Relaxed structures: P6/mmm TaB2(0001) on Fddd RuGa2(001)

7 cells of TaB2(0001) on 3 of RuGa2(001), with [1-540] along [010]; the film is strained by +0.1% and +0.0% in the plane and +0.1% along its normal. The learned potential PET-MAD placed the film on the substrate, for up to three pairs of terminations. DFT then relaxed up to 6 Å on each side of the interface, with the rest of the substrate held and the rest of the film rigid, and the same atoms of each slab alone.

The strained slab of P6/mmm TaB2(0001) alone (56 B and 28 Ta atoms), relaxed in r2SCAN+rVV10:
84
Lattice="7.0631 4.0816 0 -7.0696 4.0816 0 0 0 25.6" pbc="T T F"
Ta 0.012 1.305 7.128
Ta -3.017 1.889 7.128
Ta 5.058 3.055 7.128
Ta 2.029 3.638 7.128
Ta -1 4.221 7.128
Ta -4.029 4.804 7.128
Ta 1.017 6.553 7.128
B 1.697 1.886 8.639
B -1.331 2.469 8.639
B 3.373 2.474 8.639
B -4.36 3.053 8.639
B 0.344 3.057 8.639
B -2.685 3.64 8.639
B -5.714 4.223 8.639
B 3.715 4.219 8.639
B 0.686 4.802 8.639
B 5.39 4.806 8.639
B -2.343 5.385 8.639
B 2.361 5.389 8.639
B -0.668 5.972 8.639
B -0.326 7.717 8.639
Ta 0.012 1.305 10.309
Ta -3.017 1.889 10.309
Ta 5.058 3.055 10.309
Ta 2.029 3.638 10.309
Ta -1 4.221 10.309
Ta -4.029 4.804 10.309
Ta 1.017 6.553 10.309
B 1.694 1.889 11.958
B -1.335 2.472 11.958
B 3.376 2.472 11.958
B -4.364 3.055 11.958
B 0.347 3.055 11.958
B -2.682 3.638 11.958
B -5.711 4.221 11.958
B 3.711 4.221 11.958
B 0.682 4.804 11.958
B 5.393 4.804 11.958
B -2.347 5.387 11.958
B 2.364 5.387 11.958
B -0.665 5.97 11.958
B -0.329 7.72 11.958
Ta 0.012 1.305 13.614
Ta -3.017 1.889 13.614
Ta 5.058 3.055 13.614
Ta 2.029 3.638 13.614
Ta -1 4.221 13.614
Ta -4.029 4.804 13.614
Ta 1.017 6.553 13.614
B 1.693 1.888 15.254
B -1.336 2.471 15.254
B 3.376 2.471 15.254
B -4.365 3.055 15.254
B 0.347 3.054 15.254
B -2.682 3.637 15.254
B -5.711 4.22 15.254
B 3.71 4.221 15.254
B 0.681 4.804 15.254
B 5.393 4.803 15.254
B -2.348 5.387 15.254
B 2.364 5.386 15.254
B -0.665 5.969 15.254
B -0.331 7.719 15.254
Ta 0.012 1.303 16.889
Ta -3.017 1.886 16.889
Ta 5.058 3.052 16.889
Ta 2.029 3.635 16.889
Ta -1 4.218 16.889
Ta -4.029 4.802 16.889
Ta 1.017 6.551 16.889
B 1.695 1.886 18.516
B -1.334 2.469 18.516
B 3.377 2.469 18.515
B -4.363 3.052 18.516
B 0.349 3.052 18.515
B -2.68 3.635 18.515
B -5.709 4.219 18.515
B 3.712 4.218 18.516
B 0.683 4.802 18.516
B 5.394 4.802 18.515
B -2.346 5.385 18.516
B 2.366 5.385 18.515
B -0.663 5.968 18.515
B -0.329 7.717 18.516
